Relaxed point defects in HgIn2Se4 (I-42m)

Each is one defect in a periodic cell, named by the atoms that it adds and removes. Nearby atoms may have rearranged, and its site needn't be the most stable one. Unless it was free, the lattice is the bulk crystal's, which may come from another functional.

One In vacancy (Hg9In17Se36, net moment 1 μB), relaxed in r2SCAN+rVV10:
62
Lattice="0 0 11.8357 8.6766 8.6766 -5.9179 -8.6766 8.6766 5.9179" pbc="T T T"
In 6.007 8.572 -3.09
Se 4.311 7.454 -1.439
Hg 0.011 17.179 0.005
Se 1.641 7.553 1.338
Se 4.261 9.893 1.319
Se -1.616 15.47 1.268
Se 4.036 4.122 1.397
Se -1.647 9.957 1.365
Se 1.669 13.133 1.357
Se -1.092 4.242 1.852
Se 0.848 1.459 2.066
In 2.781 5.846 2.942
In 2.965 11.533 2.944
In -3.019 11.578 2.884
In -2.772 5.817 2.987
In 5.886 8.627 2.967
In 0.012 8.753 2.978
In 0.006 14.329 2.976
Se -0.694 1.248 3.871
Se 0.98 4.631 4.318
Se -4.451 4.521 4.528
Se 4.518 7.039 4.509
Se -4.669 10.331 4.497
Se -1.361 12.737 4.523
Se -1.3 7.218 4.628
Se 1.34 10.348 4.566
Se 1.291 15.829 4.674
Hg 2.573 3.051 5.604
Hg 3.013 8.74 5.918
Hg -3.009 8.812 5.892
Hg 3.041 14.276 5.933
Hg -2.963 14.358 5.945
Hg -3.012 3.17 6.284
Se 1.211 1.303 7.234
Se 4.353 4.469 7.199
Se 1.317 7.127 7.244
Se -1.261 15.994 7.238
Se -1.148 4.62 7.301
Se -4.576 7.127 7.312
Se 4.671 10.316 7.286
Se -1.327 10.352 7.295
Se 1.351 12.736 7.316
In 0.014 8.728 8.829
In 0.035 14.387 8.843
In 0.082 2.919 8.92
In 2.913 5.847 8.864
In -2.875 5.885 8.86
In 3.001 11.49 8.901
In -2.981 11.558 8.901
In -5.91 8.599 9.012
Se -3.99 4.098 10.401
Se -1.64 7.517 10.448
Se -1.619 13.163 10.442
Se -1.529 1.58 10.486
Se 1.585 4.318 10.506
Se 1.657 9.911 10.469
Se -4.303 9.996 10.522
Hg 0.005 11.538 11.811
Hg -0.149 5.891 11.928
Se -4.119 7.352 13.192
In -5.813 8.667 14.68
Se -7.006 7.025 16.333
